Relaxed structures: Fd-3m LaNi2(100) on Cmc21 MoP2(010)

3 cells of LaNi2(100) on 5 of MoP2(010), with [011] along [001]; the film is strained by +2.2% and −3.0% in the plane and +0.7% along its normal. The learned potential PET-MAD placed the film on the substrate, for up to three pairs of terminations. DFT then relaxed up to 6 Å on each side of the interface, with the rest of the substrate held and the rest of the film rigid, and the same atoms of each slab alone.

The interface (21 La, 30 Mo, 42 Ni and 60 P atoms), relaxed in r2SCAN+rVV10:
153
Lattice="0 4.9901 0 -15.7784 0 0 0 0 43.2" pbc="T T F"
P -14.207 3.589 7.09
P -11.051 3.589 7.09
P -7.896 3.589 7.09
P -4.74 3.589 7.09
P -1.584 3.589 7.09
Mo -12.625 4.972 8.442
Mo -9.47 4.972 8.442
Mo -6.314 4.972 8.442
Mo -3.158 4.972 8.442
Mo -0.003 4.972 8.442
P -14.204 1.905 8.491
P -11.048 1.905 8.491
P -7.892 1.905 8.491
P -4.737 1.905 8.491
P -1.581 1.905 8.491
P -14.204 4.399 10.174
P -11.048 4.399 10.174
P -7.893 4.399 10.174
P -4.737 4.399 10.174
P -1.581 4.399 10.174
Mo -12.627 2.489 10.406
Mo -9.472 2.489 10.406
Mo -6.316 2.489 10.406
Mo -3.16 2.489 10.406
Mo -0.005 2.489 10.406
P -14.207 1.008 11.611
P -11.051 1.008 11.611
P -7.896 1.008 11.611
P -4.74 1.008 11.611
P -1.584 1.008 11.611
P -12.623 3.476 12.703
P -9.467 3.476 12.703
P -6.311 3.476 12.703
P -3.156 3.476 12.703
P 0 3.476 12.703
Mo -14.2 0 13.902
Mo -11.045 0 13.902
Mo -7.889 0 13.902
Mo -4.734 0 13.902
Mo -1.578 0 13.902
P -12.623 1.903 14.172
P -9.467 1.903 14.172
P -6.311 1.903 14.172
P -3.156 1.903 14.172
P 0 1.903 14.172
P -12.623 4.398 15.72
P -9.467 4.398 15.72
P -6.311 4.398 15.72
P -3.156 4.398 15.72
P 0 4.398 15.72
Mo -14.2 2.495 15.991
Mo -11.045 2.495 15.991
Mo -7.889 2.495 15.991
Mo -4.734 2.495 15.991
Mo -1.578 2.495 15.991
P -12.623 0.981 17.189
P -9.467 0.981 17.189
P -6.311 0.981 17.189
P -3.156 0.981 17.189
P 0 0.981 17.189
P -14.214 3.511 18.277
P -11.045 3.511 18.253
P -7.875 3.511 18.278
P -4.739 3.507 18.29
P -1.573 3.507 18.289
Mo -12.632 4.987 19.494
Mo -9.457 4.988 19.494
Mo -3.156 4.988 19.516
Mo -15.775 0.001 19.552
Mo -6.315 0.001 19.552
P -11.044 1.873 19.635
P -14.225 1.921 19.717
P -7.865 1.922 19.718
P -4.765 1.898 19.707
P -1.547 1.898 19.707
P -11.045 4.326 21.272
Mo -12.599 2.512 21.41
Mo -9.491 2.512 21.411
Mo -3.155 2.524 21.391
P -14.196 4.41 21.428
P -7.894 4.412 21.431
P -4.724 4.402 21.424
P -1.588 4.404 21.425
Mo -15.76 2.515 21.52
Mo -6.33 2.515 21.521
P -11.046 1.017 22.513
P -14.023 1.2 22.821
P -8.07 1.202 22.828
P -4.685 1.169 22.784
P -1.624 1.17 22.787
Ni -12.27 1.434 24.194
Ni -9.828 1.438 24.196
Ni -15.619 1.484 24.163
Ni -6.464 1.486 24.16
La -3.154 3.684 24.387
La -13.956 3.827 24.493
La -8.128 3.827 24.492
Ni -4.365 1.221 24.93
Ni -1.942 1.224 24.931
Ni -11.047 0.091 25.973
Ni -11.046 2.681 26.033
Ni -5.924 0.046 26.224
Ni -0.385 0.047 26.225
Ni -5.829 2.638 26.249
Ni -0.48 2.639 26.25
La -13.635 1.357 26.822
La -8.454 1.358 26.816
La -3.156 1.274 27.253
Ni -12.367 3.879 27.84
Ni -9.723 3.879 27.838
Ni -14.862 3.847 27.917
Ni -7.228 3.846 27.915
Ni -4.52 3.834 27.977
Ni -1.792 3.833 27.977
La -11.043 1.369 28.703
La -5.923 1.358 28.786
La -0.39 1.358 28.787
Ni -13.671 0.112 29.739
Ni -8.412 0.112 29.739
Ni -3.152 0.112 29.739
Ni -13.677 2.609 29.73
Ni -8.418 2.609 29.73
Ni -3.158 2.609 29.73
La -11.045 3.851 30.679
La -5.786 3.851 30.679
La -0.526 3.851 30.679
Ni -14.986 1.36 31.557
Ni -12.375 1.361 31.555
Ni -9.727 1.36 31.557
Ni -7.115 1.361 31.555
Ni -4.468 1.36 31.557
Ni -1.856 1.361 31.555
La -13.674 3.858 32.422
La -8.415 3.858 32.422
La -3.155 3.858 32.422
Ni -11.047 0.152 33.386
Ni -5.788 0.152 33.386
Ni -0.528 0.152 33.386
Ni -11.047 2.571 33.388
Ni -5.788 2.571 33.388
Ni -0.528 2.571 33.388
La -13.676 1.36 34.329
La -8.417 1.36 34.329
La -3.157 1.36 34.329
Ni -15.052 3.857 35.066
Ni -12.303 3.858 35.071
Ni -9.793 3.857 35.066
Ni -7.044 3.858 35.071
Ni -4.533 3.857 35.066
Ni -1.784 3.858 35.071
La -11.042 1.367 36.162
La -5.782 1.367 36.162
La -0.523 1.367 36.162

The strained slab of Fd-3m LaNi2(100) alone (21 La and 42 Ni atoms), relaxed in r2SCAN+rVV10:
63
Lattice="0 4.9901 0 -15.7784 0 0 0 0 25.6" pbc="T T F"
Ni -15.001 1.295 7.031
Ni -12.349 1.296 7.033
Ni -9.749 1.294 7.031
Ni -7.088 1.294 7.034
Ni -4.479 1.294 7.034
Ni -1.819 1.294 7.036
La -13.683 3.796 6.964
La -8.446 3.794 6.96
La -3.131 3.791 6.954
Ni -11.047 2.597 8.572
Ni -5.79 2.596 8.584
Ni -0.526 2.597 8.573
Ni -11.049 4.982 8.57
Ni -5.792 4.981 8.583
Ni -0.527 4.982 8.572
La -13.673 1.3 9.384
La -8.411 1.298 9.382
La -3.166 1.294 9.383
Ni -14.97 3.792 10.317
Ni -12.386 3.791 10.318
Ni -9.711 3.791 10.317
Ni -7.131 3.79 10.326
Ni -4.453 3.79 10.324
Ni -1.871 3.789 10.318
La -11.044 1.291 11.191
La -5.789 1.291 11.193
La -0.529 1.291 11.189
Ni -13.675 0.046 12.149
Ni -8.416 0.046 12.149
Ni -3.156 0.046 12.149
Ni -13.681 2.544 12.139
Ni -8.421 2.544 12.139
Ni -3.162 2.544 12.139
La -11.049 3.786 13.089
La -5.79 3.786 13.089
La -0.53 3.786 13.089
Ni -14.99 1.295 13.967
Ni -12.379 1.296 13.965
Ni -9.731 1.295 13.967
Ni -7.119 1.296 13.965
Ni -4.471 1.295 13.967
Ni -1.86 1.296 13.965
La -13.678 3.793 14.832
La -8.418 3.793 14.832
La -3.159 3.793 14.832
Ni -11.051 0.087 15.796
Ni -5.792 0.087 15.796
Ni -0.532 0.087 15.796
Ni -11.051 2.506 15.798
Ni -5.792 2.506 15.798
Ni -0.532 2.506 15.798
La -13.68 1.295 16.739
La -8.42 1.295 16.739
La -3.161 1.295 16.739
Ni -15.056 3.792 17.476
Ni -12.307 3.793 17.481
Ni -9.797 3.792 17.476
Ni -7.048 3.793 17.481
Ni -4.537 3.792 17.476
Ni -1.788 3.793 17.481
La -11.046 1.302 18.572
La -5.786 1.302 18.572
La -0.527 1.302 18.572

The interface (21 La, 30 Mo, 42 Ni and 60 P atoms), relaxed in r2SCAN+rVV10:
153
Lattice="0 4.9901 0 -15.7784 0 0 0 0 43.2" pbc="T T F"
P -14.207 3.589 7.263
P -11.051 3.589 7.263
P -7.896 3.589 7.263
P -4.74 3.589 7.263
P -1.584 3.589 7.263
Mo -12.625 4.972 8.615
Mo -9.47 4.972 8.615
Mo -6.314 4.972 8.615
Mo -3.158 4.972 8.615
Mo -0.003 4.972 8.615
P -14.204 1.905 8.665
P -11.048 1.905 8.665
P -7.892 1.905 8.665
P -4.737 1.905 8.665
P -1.581 1.905 8.665
P -14.204 4.399 10.348
P -11.048 4.399 10.348
P -7.893 4.399 10.348
P -4.737 4.399 10.348
P -1.581 4.399 10.348
Mo -12.627 2.489 10.579
Mo -9.472 2.489 10.579
Mo -6.316 2.489 10.579
Mo -3.16 2.489 10.579
Mo -0.005 2.489 10.579
P -14.207 1.008 11.784
P -11.051 1.008 11.784
P -7.896 1.008 11.784
P -4.74 1.008 11.784
P -1.584 1.008 11.784
P -12.623 3.476 12.877
P -9.467 3.476 12.877
P -6.311 3.476 12.877
P -3.156 3.476 12.877
P 0 3.476 12.877
Mo -14.2 0 14.075
Mo -11.045 0 14.075
Mo -7.889 0 14.075
Mo -4.734 0 14.075
Mo -1.578 0 14.075
P -12.623 1.903 14.345
P -9.467 1.903 14.345
P -6.311 1.903 14.345
P -3.156 1.903 14.345
P 0 1.903 14.345
P -12.623 4.398 15.894
P -9.467 4.398 15.894
P -6.311 4.398 15.894
P -3.156 4.398 15.894
P 0 4.398 15.894
Mo -14.2 2.495 16.164
Mo -11.045 2.495 16.164
Mo -7.889 2.495 16.164
Mo -4.734 2.495 16.164
Mo -1.578 2.495 16.164
P -12.623 0.981 17.363
P -9.467 0.981 17.363
P -6.311 0.981 17.363
P -3.156 0.981 17.363
P 0 0.981 17.363
P -7.897 3.491 18.449
P -4.727 3.491 18.449
P -14.201 3.489 18.483
P -11.049 3.514 18.453
P -1.574 3.514 18.453
Mo -15.77 0.017 19.684
Mo -12.632 0.017 19.684
Mo -9.445 0.025 19.666
Mo -3.178 0.025 19.667
Mo -6.312 4.956 19.68
P -14.201 1.89 19.933
P -11.045 1.928 19.918
P -7.837 1.871 19.86
P -4.787 1.87 19.86
P -1.579 1.927 19.917
P -11.024 4.463 21.451
P -1.6 4.462 21.451
Mo -6.312 2.484 21.612
Mo -9.441 2.554 21.637
Mo -3.183 2.553 21.637
P -14.201 4.395 21.617
P -7.851 4.417 21.575
P -4.773 4.417 21.576
Mo -12.581 2.536 21.734
Mo -0.043 2.536 21.735
P -7.989 1.237 23.143
P -4.637 1.237 23.144
P -10.743 2.516 23.633
P -1.882 2.517 23.633
La -12.291 0.011 23.8
La -0.334 0.013 23.8
P -14.203 2.568 23.927
La -6.316 3.884 24.266
Ni -7.584 1.52 25.376
Ni -5.047 1.522 25.376
Ni -10.596 1.728 25.635
Ni -2.034 1.728 25.635
La -9.369 4.253 25.737
La -3.259 4.256 25.731
Ni -15.441 1.887 25.753
Ni -12.968 1.885 25.753
La -14.204 4.296 26.473
Ni -6.316 0.297 27.143
Ni -6.317 2.89 27.128
Ni -11.6 0.434 27.388
Ni -1.032 0.435 27.389
Ni -11.581 2.991 27.43
Ni -1.052 2.992 27.43
La -8.852 1.702 28.086
La -3.781 1.705 28.084
La -14.206 1.741 28.358
Ni -7.641 4.168 29.01
Ni -4.992 4.168 29.01
Ni -10.197 4.206 29.082
Ni -2.436 4.206 29.082
Ni -15.515 4.21 29.177
Ni -12.895 4.209 29.177
La -11.576 1.692 29.97
La -6.317 1.692 29.97
La -1.057 1.692 29.97
Ni -14.201 0.445 30.917
Ni -8.942 0.445 30.917
Ni -3.682 0.445 30.917
Ni -14.207 2.943 30.907
Ni -8.947 2.943 30.907
Ni -3.688 2.943 30.907
La -11.572 4.186 31.868
La -6.312 4.186 31.868
La -1.053 4.186 31.868
Ni -15.486 1.694 32.729
Ni -12.929 1.694 32.73
Ni -10.227 1.694 32.729
Ni -7.67 1.694 32.73
Ni -4.967 1.694 32.729
Ni -2.41 1.694 32.73
La -14.202 4.192 33.655
La -8.942 4.192 33.655
La -3.683 4.192 33.655
Ni -11.571 0.502 34.459
Ni -6.312 0.502 34.459
Ni -1.052 0.502 34.459
Ni -11.574 2.88 34.461
Ni -6.315 2.88 34.461
Ni -1.055 2.88 34.461
La -14.194 1.697 36.022
La -8.934 1.697 36.022
La -3.675 1.697 36.022
Ni -15.518 4.184 35.996
Ni -12.887 4.185 35.999
Ni -10.259 4.184 35.996
Ni -7.627 4.185 35.999
Ni -4.999 4.184 35.996
Ni -2.368 4.185 35.999

The strained slab of Fd-3m LaNi2(100) alone (21 La and 42 Ni atoms), relaxed in r2SCAN+rVV10:
63
Lattice="0 4.9901 0 -15.7784 0 0 0 0 25.6" pbc="T T F"
La -11.582 4.834 6.96
La -6.322 4.821 6.974
La -1.063 4.837 6.957
Ni -15.551 1.697 8.146
Ni -12.867 1.698 8.147
Ni -10.293 1.698 8.147
Ni -5.03 1.696 8.149
Ni -2.345 1.696 8.147
Ni -7.609 1.698 8.15
La -14.212 4.054 8.924
La -8.957 4.056 8.927
La -3.685 4.051 8.927
Ni -11.58 2.97 9.831
Ni -6.318 2.97 9.831
Ni -1.058 2.969 9.832
Ni -11.58 0.391 9.884
Ni -6.319 0.391 9.885
Ni -1.058 0.39 9.884
La -14.207 1.558 10.853
La -8.947 1.56 10.853
La -3.688 1.556 10.854
Ni -15.52 4.117 11.697
Ni -12.892 4.116 11.697
Ni -10.262 4.117 11.698
Ni -7.633 4.117 11.697
Ni -5.001 4.116 11.697
Ni -2.372 4.115 11.698
La -11.577 1.654 12.573
La -6.317 1.654 12.573
La -1.058 1.654 12.573
Ni -14.202 0.408 13.521
Ni -8.943 0.408 13.521
Ni -3.683 0.408 13.521
Ni -14.208 2.906 13.511
Ni -8.948 2.906 13.511
Ni -3.689 2.906 13.511
La -11.572 4.148 14.472
La -6.313 4.148 14.472
La -1.054 4.148 14.472
Ni -15.487 1.657 15.333
Ni -12.93 1.656 15.334
Ni -10.227 1.657 15.333
Ni -7.671 1.656 15.334
Ni -4.968 1.657 15.333
Ni -2.411 1.656 15.334
La -14.202 4.154 16.259
La -8.943 4.154 16.259
La -3.683 4.154 16.259
Ni -11.572 0.464 17.063
Ni -6.313 0.464 17.063
Ni -1.053 0.464 17.063
Ni -11.575 2.842 17.065
Ni -6.316 2.842 17.065
Ni -1.056 2.842 17.065
La -14.195 1.66 18.626
La -8.935 1.66 18.626
La -3.676 1.66 18.626
Ni -15.519 4.147 18.599
Ni -12.888 4.147 18.602
Ni -10.259 4.147 18.599
Ni -7.628 4.147 18.602
Ni -5 4.147 18.599
Ni -2.369 4.147 18.602

The interface (21 La, 30 Mo, 42 Ni and 60 P atoms), relaxed in r2SCAN+rVV10:
153
Lattice="0 4.9901 0 -15.7784 0 0 0 0 44.8" pbc="T T F"
P -14.207 3.589 7.262
P -11.051 3.589 7.262
P -7.896 3.589 7.262
P -4.74 3.589 7.262
P -1.584 3.589 7.262
Mo -12.625 4.972 8.615
Mo -9.47 4.972 8.615
Mo -6.314 4.972 8.615
Mo -3.158 4.972 8.615
Mo -0.003 4.972 8.615
P -14.204 1.905 8.664
P -11.048 1.905 8.664
P -7.892 1.905 8.664
P -4.737 1.905 8.664
P -1.581 1.905 8.664
P -14.204 4.399 10.347
P -11.048 4.399 10.347
P -7.893 4.399 10.347
P -4.737 4.399 10.347
P -1.581 4.399 10.347
Mo -12.627 2.489 10.578
Mo -9.472 2.489 10.578
Mo -6.316 2.489 10.578
Mo -3.16 2.489 10.578
Mo -0.005 2.489 10.578
P -14.207 1.008 11.784
P -11.051 1.008 11.784
P -7.896 1.008 11.784
P -4.74 1.008 11.784
P -1.584 1.008 11.784
P -12.623 3.476 12.876
P -9.467 3.476 12.876
P -6.311 3.476 12.876
P -3.156 3.476 12.876
P 0 3.476 12.876
Mo -14.2 0 14.074
Mo -11.045 0 14.074
Mo -7.889 0 14.074
Mo -4.734 0 14.074
Mo -1.578 0 14.074
P -12.623 1.903 14.345
P -9.467 1.903 14.345
P -6.311 1.903 14.345
P -3.156 1.903 14.345
P 0 1.903 14.345
P -12.623 4.398 15.893
P -9.467 4.398 15.893
P -6.311 4.398 15.893
P -3.156 4.398 15.893
P 0 4.398 15.893
Mo -14.2 2.495 16.164
Mo -11.045 2.495 16.164
Mo -7.889 2.495 16.164
Mo -4.734 2.495 16.164
Mo -1.578 2.495 16.164
P -12.623 0.981 17.362
P -9.467 0.981 17.362
P -6.311 0.981 17.362
P -3.156 0.981 17.362
P 0 0.981 17.362
P -14.219 3.51 18.437
P -11.045 3.507 18.439
P -7.894 3.49 18.478
P -4.756 3.495 18.49
P -1.612 3.51 18.455
Mo -9.48 0 19.7
Mo -3.195 0.002 19.723
Mo -0.022 0.009 19.676
Mo -12.64 4.987 19.662
Mo -6.333 4.979 19.737
P -14.207 1.883 19.82
P -11.042 1.9 19.857
P -7.903 1.894 19.921
P -1.635 1.898 19.87
P -4.778 1.92 19.96
P -11.099 4.437 21.519
P -1.602 4.393 21.526
Mo -12.66 2.528 21.554
Mo -0.006 2.538 21.551
P -7.916 4.378 21.59
P -14.219 4.46 21.574
Mo -9.527 2.498 21.661
Mo -6.362 2.492 21.742
Mo -3.163 2.51 21.715
P -4.779 4.422 21.654
P -1.502 1.135 22.884
P -8.073 1.052 22.971
P -11.069 1.186 22.978
P -14.306 1.291 23.008
P -4.736 1.208 23.136
La -12.493 3.875 24.262
Ni -6.556 1.44 24.389
Ni -2.957 1.483 24.419
La -0.802 3.726 24.462
La -4.966 3.816 24.716
Ni -13.818 1.35 25.059
La -9.714 1.388 25.724
Ni -7.267 0.077 26.286
Ni -7.277 2.68 26.349
Ni -2.356 0.105 26.389
Ni -2.347 2.678 26.453
Ni -12.547 0.046 26.592
Ni -12.579 2.621 26.606
La -15.375 1.306 27.11
La -4.824 1.372 27.104
Ni -11.029 3.844 28.023
Ni -8.709 3.89 27.958
Ni -14.12 3.843 28.115
Ni -6.093 3.884 28.13
Ni -3.595 3.894 28.149
Ni -0.871 3.861 28.108
La -12.317 1.368 28.844
La -7.675 1.375 28.816
La -2.203 1.38 29.007
Ni -15.294 0.122 29.887
Ni -9.995 0.099 29.908
Ni -4.841 0.139 29.902
Ni -15.298 2.593 29.88
Ni -9.989 2.628 29.913
Ni -4.84 2.607 29.891
La -12.67 3.865 30.835
La -7.411 3.865 30.835
La -2.151 3.865 30.835
Ni -14.022 1.371 31.694
Ni -11.324 1.371 31.692
Ni -8.762 1.371 31.694
Ni -6.064 1.371 31.692
Ni -3.503 1.371 31.694
Ni -0.805 1.371 31.692
La -15.3 3.865 32.643
La -10.04 3.865 32.643
La -4.781 3.865 32.643
Ni -12.67 0.189 33.424
Ni -7.41 0.189 33.424
Ni -2.151 0.189 33.424
Ni -12.67 2.554 33.419
Ni -7.411 2.554 33.419
Ni -2.151 2.554 33.419
Ni -13.896 3.856 35.038
Ni -11.448 3.861 35.045
Ni -8.637 3.856 35.038
Ni -6.188 3.861 35.045
Ni -3.377 3.856 35.038
Ni -0.929 3.861 35.045
La -15.311 1.353 35.169
La -10.051 1.353 35.169
La -4.792 1.353 35.169
Ni -15.294 3.733 36.947
Ni -10.035 3.733 36.947
Ni -4.776 3.733 36.947
La -12.695 3.969 37.401
La -7.435 3.969 37.401
La -2.176 3.969 37.401

The strained slab of Fd-3m LaNi2(100) alone (21 La and 42 Ni atoms), relaxed in r2SCAN+rVV10:
63
Lattice="0 4.9901 0 -15.7784 0 0 0 0 26.88" pbc="T T F"
La -13.021 3.765 6.797
La -1.26 3.769 7.166
Ni -13.981 1.266 7.41
La -5.218 3.765 7.434
Ni -3.658 1.269 7.499
Ni -6.151 1.269 7.561
Ni -12.678 0.007 9.048
La -10.05 1.272 9.008
Ni -12.679 2.532 9.046
Ni -2.361 2.547 9.048
Ni -2.361 4.983 9.049
Ni -7.495 2.545 9.077
Ni -7.495 4.985 9.079
La -15.4 1.269 9.544
La -4.922 1.269 9.976
Ni -14.071 3.764 10.735
Ni -11.303 3.764 10.656
Ni -8.912 3.764 10.672
Ni -0.853 3.764 10.701
Ni -6.193 3.764 10.798
Ni -3.632 3.764 10.795
La -12.629 1.27 11.539
La -7.728 1.27 11.587
La -2.119 1.27 11.645
Ni -15.354 0.03 12.492
Ni -10.154 0.027 12.48
Ni -15.354 2.509 12.492
Ni -10.154 2.51 12.48
Ni -4.884 0.022 12.582
Ni -4.884 2.517 12.581
La -12.763 3.765 13.475
La -7.503 3.765 13.475
La -2.244 3.765 13.475
Ni -14.114 1.271 14.334
Ni -11.416 1.27 14.332
Ni -8.855 1.271 14.334
Ni -6.157 1.27 14.332
Ni -3.595 1.271 14.334
Ni -0.897 1.27 14.332
La -15.392 3.764 15.283
La -10.133 3.764 15.283
La -4.873 3.764 15.283
Ni -12.762 0.088 16.064
Ni -7.503 0.088 16.064
Ni -2.243 0.088 16.064
Ni -12.762 2.453 16.059
Ni -7.503 2.453 16.059
Ni -2.244 2.453 16.059
Ni -13.989 3.756 17.677
Ni -11.54 3.76 17.684
Ni -8.729 3.756 17.677
Ni -6.28 3.76 17.684
Ni -3.47 3.756 17.677
Ni -1.021 3.76 17.684
La -15.403 1.253 17.809
La -10.144 1.253 17.809
La -4.884 1.253 17.809
Ni -15.387 3.633 19.586
Ni -10.127 3.633 19.586
Ni -4.868 3.633 19.586
La -12.787 3.869 20.041
La -7.528 3.869 20.041
La -2.268 3.869 20.041
